Crystal record: SrInF5 (P-1)

SrInF5 was modelled from CaAuF5 (P-1; itself a constructed crystal) by replacing Ca by Sr, then replacing Au by In.

How was it computed?
Structure relaxed by PBEsol in our DFT code. Also run on that structure: G0W0@HSE06 (VASP). Relaxed separately: the machine-learned potential PET-MAD-S 1.6.

Computing times, on virtual CPUs of a shared AMD EPYC server
Method | k-points | One run
PBEsol (our DFT code) | 6×6×4 | 35 s on 1 CPU
HLE17 (VASP) | 6×6×4 | not given
HISS (our DFT code) | 3×3×3 | 54 s on 1 CPU
HSE06 (our DFT code) | 3×3×3 | 38 s on 1 CPU
G0W0@HSE06 (VASP) | 3×4×2 | not given
evGW0@PBEsol (VASP) | 3×4×2 | not given
G0W0+BSE (VASP) | 5×5×4 | not given
PET-MAD-S 1.6 | n/a | under 1 s on 1 CPU
One run is the wall time to compute the 7-atom cell from scratch, at fixed geometry with those k-points, plus any analysis of its bands, orbitals and charges, which differs between methods. The time of a method with +BSE in its name includes its semilocal bands and screening, but not the run whose gap it borrows.

The cell's proportions changed by 136% as it relaxed. A machine-learned potential finds that this structure, once disturbed, distorts and gains at least 48 meV per atom. The G0W0@HSE06 gap is rough, as its basis and k-mesh aren't fully converged.

Where are the atoms?
The crystal is triclinic (P-1). Its primitive cell in extended XYZ format, in Å:
7
Lattice="-4.5908 -0.0523 0.7124 1.4399 -3.1236 -0.0157 0.3147 0.0251 7.6018" pbc="T T T"
F -2.295 -0.026 0.356
F 0.751 -1.652 5.847
F -3.587 -1.499 2.451
F -0.98 -0.491 3.566
F -1.857 -2.66 4.733
Sr 0 0 0
In 0.877 -1.549 3.793

What is known of its stability?
At 0 K, PBEsol finds it unstable, with imaginary vibration at the zone centre (down to 132i cm⁻¹).

What does the calculation predict?
Method | Band gap (eV) | Formation energy (eV/atom) | Volume per atom (Å³) | Bulk modulus (GPa)
PBEsol | 3.55 | −3.004 | 15.76 | 49
G0W0@HSE06 | 8.02 | n/a | n/a | n/a
PET-MAD-S 1.6 | n/a | −3.316 | 15.69 | 51

In PBEsol the gap is direct; the valence edge is mainly F p. The self-consistent evGW0@PBEsol in the program VASP gives a band gap of 7.77 eV. r2SCAN in our DFT code has no result, as its relaxation didn't settle in 14 steps. r2SCAN in the program VASP has no result, as its relaxation didn't settle in 14 steps. Excitons were added by the Bethe-Salpeter equation (G0W0+BSE, in VASP), on r2SCAN bands moved rigidly to the gap of G0W0@HSE06. The equation's k-mesh and limited bands can put its refractive index 5% off, or 10% near the absorption edge. Too narrow a borrowed gap puts the excitons too low by as much, and an index too high. In G0W0+BSE, the mean refractive index at 589 nm is 1.45.